Relaxed structures from a DFT study of these cases:
- bis(tert-butylimido)bis(dimethylamido)molybdenum adsorbed on a full inhibitor layer of butanethiol (bound by BuSH → C4H9* + S* + ½ H2; 2.7 per nm²) on bare W(110)
- the reaction Mo(NtBu)2(NMe2)2 → Mo(NtBu)2(NMe2)* + NMe2* (Mo(NtBu)2(NMe2)2 = bis(tert-butylimido)bis(dimethylamido)molybdenum) at a full inhibitor layer of butanethiol (bound by BuSH → C4H9* + S* + ½ H2; 2.7 per nm²) on bare W(110)
- the reaction [S]* + Mo(NtBu)2(NMe2)2 → NMe2* + [S]Mo(NtBu)2(NMe2)* (Mo(NtBu)2(NMe2)2 = bis(tert-butylimido)bis(dimethylamido)molybdenum) at a full inhibitor layer of butanethiol (bound by BuSH → C4H9* + S* + ½ H2; 2.7 per nm²) on bare W(110)
- the reaction Mo(NtBu)2(NMe2)2 → Mo(NtBu)(NMe2)2* + NtBu* (Mo(NtBu)2(NMe2)2 = bis(tert-butylimido)bis(dimethylamido)molybdenum) at a full inhibitor layer of butanethiol (bound by BuSH → C4H9* + S* + ½ H2; 2.7 per nm²) on bare W(110)
- bis(tert-butylimido)bis(dimethylamido)molybdenum adsorbed on a full inhibitor layer of butanethiol (bound by BuSH → C4H9* + S* + ½ H2; 2.7 per nm²), less one molecule per cell, on bare W(110)
- the reaction Mo(NtBu)2(NMe2)2 → Mo(NtBu)2(NMe2)* + NMe2* (Mo(NtBu)2(NMe2)2 = bis(tert-butylimido)bis(dimethylamido)molybdenum) at a full inhibitor layer of butanethiol (bound by BuSH → C4H9* + S* + ½ H2; 2.7 per nm²), less one molecule per cell, on bare W(110)

They can include metastable forms and reference structures, such as a clean host or a free molecule. Learned potentials proposed many of the starting structures, and made any amorphous part.

A slab (C24H57MoN4S3W84), relaxed in r2SCAN+rVV10 with the first 42 atoms held:
173
Lattice="12.9382 0 0 -5.9863 11.47 0 0 0 30" pbc="T T F"
W 3.862 0.273 6
W 11.586 0.819 6
W 6.373 1.365 6
W 1.159 1.912 6
W 8.883 2.458 6
W 3.669 3.004 6
W -1.545 3.55 6
W 6.179 4.096 6
W 0.965 4.643 6
W 8.69 5.189 6
W 3.476 5.735 6
W -1.738 6.281 6
W 5.986 6.827 6
W 0.772 7.374 6
W 8.497 7.92 6
W 3.283 8.466 6
W -1.931 9.012 6
W 5.793 9.558 6
W 0.579 10.104 6
W -4.635 10.651 6
W 3.09 11.197 6
W 0 0 8.235
W 7.724 0.546 8.235
W 2.51 1.092 8.235
W 10.235 1.639 8.235
W 5.021 2.185 8.235
W -0.193 2.731 8.235
W 7.531 3.277 8.235
W 2.317 3.823 8.235
W 10.042 4.37 8.235
W 4.828 4.916 8.235
W -0.386 5.462 8.235
W 7.338 6.008 8.235
W 2.124 6.554 8.235
W -3.09 7.101 8.235
W 4.635 7.647 8.235
W -0.579 8.193 8.235
W 7.145 8.739 8.235
W 1.931 9.285 8.235
W -3.283 9.832 8.235
W 4.441 10.378 8.235
W -0.772 10.924 8.235
W -1.544 3.549 10.405
W 5.965 6.829 10.42
W 3.891 0.273 10.477
W 11.589 0.82 10.475
W 6.376 1.368 10.486
W 1.165 1.895 10.464
W 8.876 2.454 10.492
W 3.678 2.994 10.494
W 6.174 4.077 10.497
W 0.976 4.638 10.463
W 8.683 5.2 10.464
W 3.468 5.736 10.479
W -1.744 6.286 10.498
W 0.774 7.371 10.491
W 8.492 7.924 10.469
W 3.275 8.466 10.473
W -1.946 9 10.49
W 5.799 9.565 10.464
W 0.584 10.118 10.463
W -4.623 10.657 10.496
W 3.095 11.202 10.484
W 2.612 1.112 12.629
W -0.228 2.787 12.585
W 2.327 3.843 12.618
W 10.088 4.296 12.593
W 4.813 4.91 12.612
W 7.292 6.046 12.608
W 4.623 7.696 12.643
W 7.113 8.68 12.596
W 1.915 9.228 12.645
W 4.468 10.433 12.643
W -0.75 10.952 12.602
W 7.762 0.527 12.687
W 10.248 1.626 12.701
W 7.544 3.283 12.66
W -0.413 5.454 12.668
W 2.138 6.542 12.718
W -3.115 7.068 12.723
W -0.575 8.256 12.658
W -3.315 9.812 12.73
W -5.949 11.468 12.724
W 5.036 2.212 12.87
S 0.962 1.671 14.318
S 8.576 4.942 14.334
C 9.483 0.364 14.41
S -1.368 6.877 14.438
C 2.947 7.808 14.408
C -5.036 9.858 14.355
H 1.731 5.94 14.645
H 7.252 8.977 14.648
H 8.4 0.239 14.705
H 10.648 2.254 14.671
H 4.704 4.971 14.732
H 4.036 7.956 14.683
H 2.473 8.796 14.695
H -2.81 9.749 14.729
H 7.255 10.724 14.674
H 3.953 10.832 14.691
H 2.868 3.54 15.037
N 4.876 2.899 15.245
H 6.366 4.419 15.208
C 10.11 1.45 15.286
C 2.367 6.688 15.258
C -3.813 9.854 15.269
C 5.311 4.289 15.399
H -0.062 9.709 15.392
H 3.179 6.058 15.626
H 11.873 0.34 15.747
H 3.06 1.903 15.688
C 3.478 2.903 15.702
H 9.312 2.025 15.767
H -3.914 7.772 15.779
H -3.729 10.833 15.752
H -1.272 10.895 15.845
H 0.659 7.732 16.026
C -0.365 10.394 16.199
C 11.146 0.952 16.287
H -0.64 2.786 16.31
C -3.849 8.73 16.305
H 5.072 4.674 16.404
H 0.284 5.276 16.411
C 1.458 7.094 16.409
H 2.297 10.029 16.47
N 0.672 11.361 16.474
Mo 5.981 1.72 16.649
H 3.408 3.32 16.713
H -2.896 8.717 16.845
H 6.964 8.776 16.779
H 10.655 0.281 17.002
C -1.073 2.077 17.02
H 9.589 4.06 17.119
C 0.868 5.879 17.112
H 2.046 7.695 17.112
H -0.617 9.805 17.097
C 1.827 10.783 17.116
N 7.327 2.673 17.241
H 8.281 5.228 17.238
H 8.546 0.085 17.338
C 7.929 8.874 17.283
H 1.656 5.244 17.528
H -0.26 1.685 17.636
H 11.191 2.634 17.672
H 2.282 0.713 17.773
C 8.849 4.482 17.798
H -4.993 9.846 17.783
N 4.799 1.571 17.921
H 0.206 6.174 17.928
H 7.976 8.1 18.051
H 1.551 10.278 18.056
H -2.655 10.825 18.216
C 7.914 3.403 18.351
C 2.874 0.277 18.58
H 9.451 1.89 18.62
H 6.234 4.755 18.587
H 9.369 4.982 18.62
H 2.621 2.964 18.8
C 3.952 1.265 19.043
C 8.69 2.399 19.212
C 6.821 4.062 19.193
H 2.202 0.032 19.407
H 8.009 1.646 19.615
C 3.275 2.54 19.564
H 6.15 3.306 19.599
H 4.012 3.291 19.846
H -0.677 11.207 19.756
H 9.182 2.911 20.042
H 7.27 4.617 20.019
C 4.806 0.624 20.143
H 2.666 2.305 20.44
H 5.563 1.322 20.503
H 4.175 0.331 20.986

A slab (C24H57MoN4S3W84), relaxed in r2SCAN+rVV10 with the first 42 atoms held:
173
Lattice="12.9382 0 0 -5.9863 11.47 0 0 0 30" pbc="T T F"
W 3.862 0.273 6
W 11.586 0.819 6
W 6.373 1.365 6
W 1.159 1.912 6
W 8.883 2.458 6
W 3.669 3.004 6
W -1.545 3.55 6
W 6.179 4.096 6
W 0.965 4.643 6
W 8.69 5.189 6
W 3.476 5.735 6
W -1.738 6.281 6
W 5.986 6.827 6
W 0.772 7.374 6
W 8.497 7.92 6
W 3.283 8.466 6
W -1.931 9.012 6
W 5.793 9.558 6
W 0.579 10.104 6
W -4.635 10.651 6
W 3.09 11.197 6
W 0 0 8.235
W 7.724 0.546 8.235
W 2.51 1.092 8.235
W 10.235 1.639 8.235
W 5.021 2.185 8.235
W -0.193 2.731 8.235
W 7.531 3.277 8.235
W 2.317 3.823 8.235
W 10.042 4.37 8.235
W 4.828 4.916 8.235
W -0.386 5.462 8.235
W 7.338 6.008 8.235
W 2.124 6.554 8.235
W -3.09 7.101 8.235
W 4.635 7.647 8.235
W -0.579 8.193 8.235
W 7.145 8.739 8.235
W 1.931 9.285 8.235
W -3.283 9.832 8.235
W 4.441 10.378 8.235
W -0.772 10.924 8.235
W 3.881 0.246 10.45
W -1.546 3.55 10.415
W 5.969 6.836 10.432
W 11.593 0.823 10.481
W 6.379 1.373 10.463
W 1.166 1.898 10.469
W 8.877 2.458 10.485
W 3.67 2.996 10.48
W 6.179 4.106 10.483
W 0.977 4.633 10.472
W 8.679 5.202 10.48
W 3.47 5.731 10.491
W -1.747 6.282 10.498
W 0.775 7.367 10.495
W 8.485 7.926 10.476
W 3.275 8.465 10.477
W -1.945 8.992 10.489
W 5.799 9.572 10.474
W 0.583 10.114 10.461
W -4.63 10.66 10.5
W 3.097 11.203 10.484
W 2.626 1.085 12.615
W 5.063 2.186 12.623
W -0.244 2.786 12.598
W 10.061 4.304 12.61
W 4.806 4.883 12.632
W 7.28 6.051 12.646
W 4.624 7.68 12.648
W 7.113 8.701 12.618
W 1.92 9.222 12.647
W 4.469 10.444 12.639
W -0.743 10.922 12.598
W 0.066 0.034 12.735
W 7.767 0.533 12.665
W 10.243 1.642 12.71
W 7.511 3.283 12.68
W 2.332 3.809 12.657
W -0.42 5.455 12.661
W 2.131 6.53 12.732
W -3.13 7.089 12.715
W -0.57 8.245 12.66
W -3.312 9.817 12.741
S 1.176 1.923 14.333
C 9.44 0.382 14.408
S 8.504 4.86 14.368
S -1.398 6.863 14.427
C 2.945 7.834 14.388
C -5.026 9.926 14.371
H 10.53 2.332 14.622
H 8.346 0.265 14.682
H 1.64 6.04 14.696
H 4.033 7.956 14.684
H 2.501 8.85 14.652
H 7.265 9.055 14.691
H -2.783 9.84 14.718
H 7.267 10.804 14.686
H 3.911 10.867 14.723
H 5.104 4.975 15.113
C 10.027 1.506 15.254
C 2.305 6.78 15.281
C -3.787 9.934 15.268
H -0.316 10.585 15.269
H 3.124 3.672 15.481
H 11.845 0.494 15.741
H 9.212 2.067 15.726
H 3.079 6.133 15.695
H -3.696 10.918 15.74
H 4.569 0.375 15.835
H -3.942 7.862 15.813
H 0.659 7.995 15.919
H -0.734 2.952 16.154
C 5.397 4.721 16.16
H 6.481 4.783 16.206
C -0.618 11.172 16.162
C 11.093 1.098 16.259
C -3.801 8.823 16.319
C 1.408 7.342 16.378
H 1.91 10.386 16.38
C 3.481 3.341 16.47
N 4.926 3.408 16.507
H 3.122 2.324 16.622
H 0.158 5.58 16.564
N 6.489 0.448 16.684
H 4.954 5.5 16.803
H -2.819 8.778 16.8
C -1.184 2.304 16.91
H 7.052 9.015 16.917
H -1.028 10.46 16.899
H 10.634 0.449 17.015
H 2.029 7.974 17.022
H 3.03 3.993 17.233
C 0.734 6.255 17.202
C 1.552 11.054 17.177
C 8.05 9.041 17.364
H 8.378 0.178 17.541
H 11.027 2.9 17.464
H -0.396 2.002 17.604
Mo 5.939 2.119 17.606
H 9.507 4.423 17.716
H 1.47 5.658 17.747
H 0.046 6.687 17.931
H -4.771 10.008 17.861
H 1.201 10.408 18
H 8.169 5.498 18.109
H 8.087 8.264 18.129
N 7.379 2.941 18.184
C 8.881 4.786 18.532
H 2.362 0.754 18.73
N 4.849 1.657 18.895
H 9.762 2.2 19.078
H -2.537 10.866 19.062
C 8.132 3.628 19.204
H 9.512 5.309 19.256
C 2.973 0.276 19.499
C 9.114 2.637 19.839
H 6.459 4.859 19.82
H 2.743 2.985 19.857
C 4.04 1.256 20.008
H 8.564 1.829 20.326
C 7.18 4.174 20.272
H -3.667 11.424 20.313
C 3.366 2.496 20.608
H 9.739 3.136 20.583
H -0.569 11.172 20.62
H 6.628 3.354 20.734
H 4.119 3.209 20.947
H 7.736 4.707 21.046
C 4.921 0.57 21.057
H 5.687 1.258 21.419
H 2.737 2.218 21.457
H 4.319 0.239 21.907

A slab (C12H27S3W84), relaxed in r2SCAN+rVV10 with the first 42 atoms held:
126
Lattice="12.9382 0 0 -5.9863 11.47 0 0 0 25" pbc="T T F"
W 3.862 0.273 6
W 11.586 0.819 6
W 6.373 1.365 6
W 1.159 1.912 6
W 8.883 2.458 6
W 3.669 3.004 6
W -1.545 3.55 6
W 6.179 4.096 6
W 0.965 4.643 6
W 8.69 5.189 6
W 3.476 5.735 6
W -1.738 6.281 6
W 5.986 6.827 6
W 0.772 7.374 6
W 8.497 7.92 6
W 3.283 8.466 6
W -1.931 9.012 6
W 5.793 9.558 6
W 0.579 10.104 6
W -4.635 10.651 6
W 3.09 11.197 6
W 0 0 8.235
W 7.724 0.546 8.235
W 2.51 1.092 8.235
W 10.235 1.639 8.235
W 5.021 2.185 8.235
W -0.193 2.731 8.235
W 7.531 3.277 8.235
W 2.317 3.823 8.235
W 10.042 4.37 8.235
W 4.828 4.916 8.235
W -0.386 5.462 8.235
W 7.338 6.008 8.235
W 2.124 6.554 8.235
W -3.09 7.101 8.235
W 4.635 7.647 8.235
W -0.579 8.193 8.235
W 7.145 8.739 8.235
W 1.931 9.285 8.235
W -3.283 9.832 8.235
W 4.441 10.378 8.235
W -0.772 10.924 8.235
W 3.879 0.245 10.45
W -1.547 3.548 10.417
W 5.972 6.839 10.431
W 11.591 0.824 10.481
W 6.379 1.372 10.463
W 1.166 1.901 10.471
W 8.877 2.457 10.487
W 3.67 2.994 10.476
W 6.179 4.107 10.484
W 0.975 4.634 10.471
W 8.68 5.202 10.483
W 3.47 5.73 10.487
W -1.746 6.281 10.499
W 0.775 7.366 10.493
W 8.487 7.927 10.481
W 3.275 8.465 10.477
W -1.945 8.991 10.488
W 5.801 9.571 10.474
W 0.583 10.111 10.462
W -4.63 10.662 10.497
W 3.097 11.203 10.483
W 2.622 1.086 12.62
W 5.065 2.187 12.622
W -0.244 2.782 12.605
W 10.057 4.303 12.614
W 4.807 4.877 12.616
W 4.628 7.677 12.647
W 7.12 8.711 12.622
W 4.469 10.438 12.636
W -0.743 10.925 12.592
W 0.064 0.032 12.728
W 7.764 0.527 12.668
W 10.243 1.638 12.712
W 7.511 3.286 12.684
W 2.337 3.806 12.661
W -0.422 5.456 12.66
W 7.272 6.055 12.654
W 2.137 6.525 12.73
W -3.131 7.087 12.722
W -0.573 8.244 12.663
W 1.917 9.214 12.652
W -3.307 9.819 12.745
S 1.245 2.046 14.346
C 9.444 0.36 14.405
S 8.5 4.87 14.374
S -1.393 6.86 14.427
C 2.967 7.811 14.394
C -5.014 9.955 14.378
H 10.574 2.286 14.639
H 8.357 0.207 14.686
H 1.729 5.955 14.651
H 4.06 7.942 14.671
H 2.509 8.804 14.693
H 7.291 9.085 14.716
H -2.75 9.875 14.674
H -5.654 10.838 14.692
H 3.937 10.849 14.707
C -3.751 9.98 15.241
C 10.021 1.485 15.257
C 2.379 6.705 15.255
H 3.182 6.063 15.624
H 9.202 2.068 15.685
H -3.64 10.973 15.685
H 11.834 0.505 15.83
H -3.926 7.925 15.837
H 0.696 7.821 15.974
C 11.027 1.063 16.317
C -3.73 8.891 16.312
H -0.843 2.944 16.381
H 0.232 5.39 16.431
C 1.468 7.165 16.384
H -2.724 8.83 16.735
H 10.533 0.37 17.008
H 7.171 9.2 17.014
C 11.593 2.259 17.068
C 0.837 5.989 17.116
H 2.072 7.767 17.074
C -4.749 9.165 17.411
H 1.601 5.336 17.546
H 10.801 2.815 17.575
H -0.617 1.947 17.819
H 0.187 6.328 17.924
H -4.551 10.121 17.904
H 8.217 8.383 18.171

A slab (C24H57MoN4S3W84), relaxed in r2SCAN+rVV10 with the first 42 atoms held:
173
Lattice="12.9382 0 0 -5.9863 11.47 0 0 0 30" pbc="T T F"
W 3.862 0.273 6
W 11.586 0.819 6
W 6.373 1.365 6
W 1.159 1.912 6
W 8.883 2.458 6
W 3.669 3.004 6
W -1.545 3.55 6
W 6.179 4.096 6
W 0.965 4.643 6
W 8.69 5.189 6
W 3.476 5.735 6
W -1.738 6.281 6
W 5.986 6.827 6
W 0.772 7.374 6
W 8.497 7.92 6
W 3.283 8.466 6
W -1.931 9.012 6
W 5.793 9.558 6
W 0.579 10.104 6
W -4.635 10.651 6
W 3.09 11.197 6
W 0 0 8.235
W 7.724 0.546 8.235
W 2.51 1.092 8.235
W 10.235 1.639 8.235
W 5.021 2.185 8.235
W -0.193 2.731 8.235
W 7.531 3.277 8.235
W 2.317 3.823 8.235
W 10.042 4.37 8.235
W 4.828 4.916 8.235
W -0.386 5.462 8.235
W 7.338 6.008 8.235
W 2.124 6.554 8.235
W -3.09 7.101 8.235
W 4.635 7.647 8.235
W -0.579 8.193 8.235
W 7.145 8.739 8.235
W 1.931 9.285 8.235
W -3.283 9.832 8.235
W 4.441 10.378 8.235
W -0.772 10.924 8.235
W -1.534 3.545 10.408
W 5.956 6.815 10.416
W 3.887 0.275 10.494
W 11.591 0.817 10.473
W 6.375 1.369 10.489
W 1.168 1.892 10.471
W 8.879 2.455 10.491
W 3.686 3.008 10.499
W 6.168 4.078 10.513
W 0.977 4.64 10.46
W 8.685 5.192 10.461
W 3.474 5.74 10.482
W -1.743 6.282 10.498
W 0.768 7.377 10.487
W 8.497 7.923 10.461
W 3.272 8.467 10.463
W -1.945 9.005 10.497
W 5.797 9.564 10.454
W 0.577 10.121 10.458
W -4.621 10.656 10.498
W 3.093 11.202 10.477
W -0.208 2.765 12.609
W 2.317 3.861 12.578
W 10.112 4.277 12.589
W 7.302 6.033 12.572
W 4.6 7.693 12.617
W 7.098 8.657 12.575
W 1.899 9.245 12.631
W 4.458 10.432 12.629
W -0.769 10.965 12.643
W 7.754 0.533 12.675
W 2.592 1.099 12.671
W 10.264 1.623 12.685
W 7.568 3.278 12.68
W -0.403 5.451 12.667
W 2.128 6.576 12.696
W -3.11 7.043 12.718
W -0.579 8.261 12.66
W -3.318 9.798 12.731
W -5.959 11.437 12.728
W 4.838 4.883 12.753
W 5.036 2.215 12.861
S 8.633 5.038 14.303
C -5.058 9.795 14.332
C 9.491 0.339 14.374
S 0.897 1.568 14.361
S -1.346 6.858 14.436
C 2.935 7.882 14.372
H 5.372 5.716 14.498
H 8.4 0.219 14.649
N 4.553 3.668 14.639
H 2.462 8.878 14.646
H 7.222 8.906 14.597
H 10.693 2.178 14.731
H 2.409 4.131 14.661
H 1.665 6.078 14.662
H 4.025 8.038 14.65
H -2.833 9.6 14.695
H 7.246 10.652 14.686
H 3.942 10.795 14.654
C 3.213 3.607 15.238
C 5.335 4.763 15.181
C 2.349 6.79 15.249
C -3.836 9.741 15.234
C 10.103 1.39 15.301
H 2.914 2.583 15.403
H 6.373 4.503 15.36
H 3.158 6.153 15.596
H -0.417 9.424 15.599
H 9.287 1.967 15.746
H -3.912 7.651 15.714
H -3.717 10.711 15.713
H 11.819 0.234 15.838
Mo 5.721 1.552 15.86
H 4.876 5.174 16.084
H 0.673 7.844 16.052
H 3.199 4.128 16.197
H -1.597 10.568 16.218
C -3.897 8.602 16.256
H 2.091 10.024 16.275
N 0.374 11.235 16.325
C 11.057 0.83 16.35
C 1.488 7.224 16.425
C -0.601 10.167 16.385
H 0.364 5.374 16.519
H -0.695 2.631 16.551
N 6.996 2.551 16.585
H 6.896 8.551 16.636
H -2.971 8.602 16.841
H 8.317 0.199 16.889
N 4.295 1.563 16.896
H 9.408 3.758 16.867
H 8.252 5.08 16.944
C 1.643 10.832 16.87
H 10.505 0.133 16.994
H 1.774 0.682 17.06
H 2.096 7.849 17.089
C 11.725 1.911 17.19
C 0.928 6.032 17.188
C 7.833 8.687 17.183
H -0.57 9.662 17.363
C 8.625 4.206 17.476
H 1.727 5.445 17.649
H 7.778 9.65 17.695
H 10.998 2.46 17.791
H 2.051 3.014 17.755
C 7.492 3.222 17.785
H -3.175 10.89 17.773
C 2.395 0.417 17.918
H -0.477 1.478 17.87
H 6.059 4.85 17.851
H 7.882 7.903 17.942
H 1.517 10.445 17.893
H 0.25 6.353 17.981
C 3.511 1.447 18.112
H 8.901 1.655 18.327
H 9.07 4.545 18.416
C 2.836 2.779 18.475
H 3.546 3.605 18.498
C 6.374 4.01 18.471
C 8.023 2.146 18.746
H 5.514 3.377 18.657
H 1.759 0.392 18.807
H 7.263 1.389 18.939
H 4.926 0.05 18.97
C 4.4 0.959 19.266
H 6.733 4.411 19.423
H 2.372 2.696 19.461
H 5.14 1.703 19.555
H 8.314 2.608 19.692
H 3.783 0.736 20.14

A slab (C24H57MoN4S3W84), relaxed in r2SCAN+rVV10 with the first 42 atoms held:
173
Lattice="12.9382 0 0 -5.9863 11.47 0 0 0 30" pbc="T T F"
W 3.862 0.273 6
W 11.586 0.819 6
W 6.373 1.365 6
W 1.159 1.912 6
W 8.883 2.458 6
W 3.669 3.004 6
W -1.545 3.55 6
W 6.179 4.096 6
W 0.965 4.643 6
W 8.69 5.189 6
W 3.476 5.735 6
W -1.738 6.281 6
W 5.986 6.827 6
W 0.772 7.374 6
W 8.497 7.92 6
W 3.283 8.466 6
W -1.931 9.012 6
W 5.793 9.558 6
W 0.579 10.104 6
W -4.635 10.651 6
W 3.09 11.197 6
W 0 0 8.235
W 7.724 0.546 8.235
W 2.51 1.092 8.235
W 10.235 1.639 8.235
W 5.021 2.185 8.235
W -0.193 2.731 8.235
W 7.531 3.277 8.235
W 2.317 3.823 8.235
W 10.042 4.37 8.235
W 4.828 4.916 8.235
W -0.386 5.462 8.235
W 7.338 6.008 8.235
W 2.124 6.554 8.235
W -3.09 7.101 8.235
W 4.635 7.647 8.235
W -0.579 8.193 8.235
W 7.145 8.739 8.235
W 1.931 9.285 8.235
W -3.283 9.832 8.235
W 4.441 10.378 8.235
W -0.772 10.924 8.235
W -1.537 3.543 10.405
W 5.955 6.821 10.415
W 3.894 0.277 10.495
W 11.594 0.816 10.472
W 6.377 1.37 10.499
W 1.172 1.895 10.472
W 8.879 2.453 10.491
W 3.684 3.004 10.497
W 6.175 4.076 10.509
W 0.97 4.635 10.452
W 8.685 5.196 10.461
W 3.466 5.742 10.47
W -1.747 6.283 10.498
W 0.763 7.378 10.481
W 8.497 7.921 10.472
W 3.275 8.469 10.458
W -1.944 9.008 10.5
W 5.799 9.562 10.462
W 0.578 10.124 10.456
W -4.617 10.657 10.5
W 3.095 11.201 10.477
W -0.215 2.763 12.602
W 2.305 3.861 12.595
W 10.113 4.274 12.586
W 7.256 6.027 12.601
W 2.118 6.576 12.644
W 7.096 8.663 12.573
W 1.915 9.239 12.626
W 4.469 10.421 12.624
W 7.758 0.53 12.678
W 2.621 1.107 12.67
W 10.263 1.617 12.695
W 7.57 3.292 12.672
W 4.816 4.916 12.692
W -0.401 5.456 12.664
W -3.121 7.033 12.73
W 4.6 7.658 12.652
W -0.576 8.265 12.653
W -3.309 9.808 12.738
W -0.76 10.968 12.656
W -5.938 11.459 12.734
W 5.034 2.233 12.908
S 8.689 5.13 14.303
C -5.058 9.821 14.319
C 9.506 0.314 14.377
S 0.965 1.639 14.354
S -1.317 6.854 14.431
C 2.847 7.865 14.374
N 4.597 3.867 14.543
H 2.53 8.955 14.542
H 2.404 4.1 14.615
H 3.961 7.951 14.628
H 7.192 8.952 14.575
H 8.415 0.185 14.657
H 10.655 2.201 14.696
H -2.851 9.562 14.72
H 7.259 10.692 14.674
H 3.97 10.778 14.661
C 3.297 3.795 15.218
C -3.857 9.726 15.246
C 10.106 1.385 15.28
H 6.562 4.142 15.296
H 1.93 6.072 15.252
C 5.548 4.432 15.531
H 5.493 5.529 15.538
C 2.192 7.1 15.542
H 3.098 2.803 15.62
H 9.279 1.932 15.738
H -3.94 7.628 15.695
H 1.228 7.573 15.746
H -3.713 10.688 15.735
H 11.885 0.316 15.801
H -0.422 8.968 15.803
Mo 5.752 1.157 15.956
H 3.256 4.533 16.024
C -3.978 8.57 16.249
C 11.105 0.885 16.316
H 2.062 9.626 16.304
H -1.603 10.122 16.414
N 0.357 10.828 16.404
H -0.699 2.723 16.455
H 5.299 4.058 16.525
H 6.796 8.413 16.486
H 3.962 6.51 16.619
C -0.593 9.749 16.554
H 9.223 3.618 16.721
N 6.967 2.126 16.793
C 3.038 7.064 16.812
H 2.352 11.286 16.839
N 4.243 1.205 16.857
H -3.099 8.573 16.9
C 1.659 10.454 16.896
H 10.599 0.173 16.981
H 7.917 4.759 16.998
H 1.606 0.775 17.06
C 11.731 2.018 17.118
H 3.354 8.083 17.064
C 7.686 8.613 17.089
C 8.492 3.952 17.452
H -0.508 9.293 17.554
H 7.544 9.581 17.576
H 10.98 2.574 17.68
H 1.934 5.442 17.741
H -0.472 1.638 17.829
H 2.314 3.024 17.762
H -3.574 10.83 17.781
C 2.181 0.415 17.915
C 7.565 2.826 17.926
H 7.724 7.847 17.867
H 1.596 10.108 17.939
C 2.281 6.451 17.981
C 3.469 1.223 18.086
H 9.149 1.343 18.145
H 1.397 7.046 18.224
H 9.03 4.363 18.311
H 3.919 3.339 18.428
H 5.978 4.263 18.354
C 3.071 2.659 18.457
C 8.36 1.796 18.743
H 1.565 0.512 18.814
C 6.536 3.475 18.86
H 2.902 6.386 18.876
H -1.551 10.965 18.957
H 7.7 1.004 19.102
C 4.286 0.548 19.2
H 5.266 1.002 19.317
H 5.835 2.751 19.263
H 2.641 2.677 19.461
H 8.823 2.285 19.604
H 7.066 3.937 19.696
H 3.75 0.61 20.151

A slab (C12H27S3W84), relaxed in r2SCAN+rVV10 with the first 42 atoms held:
126
Lattice="12.9382 0 0 -5.9863 11.47 0 0 0 25" pbc="T T F"
W 3.862 0.273 6
W 11.586 0.819 6
W 6.373 1.365 6
W 1.159 1.912 6
W 8.883 2.458 6
W 3.669 3.004 6
W -1.545 3.55 6
W 6.179 4.096 6
W 0.965 4.643 6
W 8.69 5.189 6
W 3.476 5.735 6
W -1.738 6.281 6
W 5.986 6.827 6
W 0.772 7.374 6
W 8.497 7.92 6
W 3.283 8.466 6
W -1.931 9.012 6
W 5.793 9.558 6
W 0.579 10.104 6
W -4.635 10.651 6
W 3.09 11.197 6
W 0 0 8.235
W 7.724 0.546 8.235
W 2.51 1.092 8.235
W 10.235 1.639 8.235
W 5.021 2.185 8.235
W -0.193 2.731 8.235
W 7.531 3.277 8.235
W 2.317 3.823 8.235
W 10.042 4.37 8.235
W 4.828 4.916 8.235
W -0.386 5.462 8.235
W 7.338 6.008 8.235
W 2.124 6.554 8.235
W -3.09 7.101 8.235
W 4.635 7.647 8.235
W -0.579 8.193 8.235
W 7.145 8.739 8.235
W 1.931 9.285 8.235
W -3.283 9.832 8.235
W 4.441 10.378 8.235
W -0.772 10.924 8.235
W 3.879 0.247 10.449
W -1.546 3.547 10.414
W 5.969 6.839 10.434
W 11.591 0.823 10.48
W 6.38 1.375 10.463
W 1.165 1.899 10.47
W 8.875 2.457 10.486
W 3.669 2.994 10.477
W 6.179 4.107 10.485
W 0.974 4.634 10.472
W 8.68 5.204 10.482
W 3.471 5.73 10.485
W -1.748 6.282 10.502
W 0.774 7.368 10.491
W 8.488 7.925 10.486
W 3.276 8.464 10.474
W -1.947 8.991 10.49
W 5.801 9.571 10.474
W 0.581 10.114 10.458
W -4.631 10.66 10.499
W 3.097 11.202 10.482
W 2.623 1.083 12.62
W 5.066 2.191 12.625
W -0.246 2.78 12.602
W 10.06 4.299 12.606
W 4.804 4.88 12.62
W 4.625 7.676 12.65
W 7.119 8.71 12.625
W 1.918 9.223 12.642
W 4.469 10.436 12.636
W -0.746 10.928 12.588
W 0.063 0.028 12.727
W 7.763 0.53 12.669
W 10.242 1.636 12.71
W 7.515 3.292 12.686
W 2.334 3.803 12.66
W -0.427 5.455 12.661
W 7.267 6.055 12.653
W 2.132 6.525 12.726
W -3.128 7.075 12.741
W -0.57 8.248 12.66
W -3.307 9.815 12.745
S 1.238 2.033 14.343
C 9.446 0.361 14.408
S 8.536 4.919 14.369
S -1.352 6.871 14.441
C 2.901 7.841 14.387
C -5.021 9.954 14.38
H 10.581 2.285 14.633
H 1.761 5.897 14.587
H 8.36 0.212 14.69
H 3.985 7.941 14.698
H 2.458 8.851 14.659
H 7.284 9.083 14.718
H -2.759 9.883 14.681
H 7.274 10.835 14.692
H 3.938 10.85 14.71
C 2.239 6.759 15.22
C -3.761 9.981 15.246
C 10.028 1.487 15.255
H 4.046 5.687 15.62
H 9.212 2.074 15.684
H 1.351 7.158 15.719
H -3.655 10.975 15.692
H 11.839 0.503 15.824
H -3.906 7.923 15.837
H 2.183 4.102 16.124
C 3.167 6.029 16.18
C 11.039 1.07 16.313
H -0.834 2.954 16.348
C -3.737 8.892 16.317
H -2.736 8.85 16.755
C 2.487 4.852 16.86
H 3.523 6.752 16.922
H 10.547 0.385 17.013
C 11.619 2.269 17.048
H 7.147 9.141 16.991
H 1.592 5.171 17.401
C 8.16 9.144 17.4
H 10.835 2.824 17.568
H 3.156 4.365 17.57
H -0.576 1.962 17.785
H -4.617 10.109 17.886
H 8.206 8.369 18.167
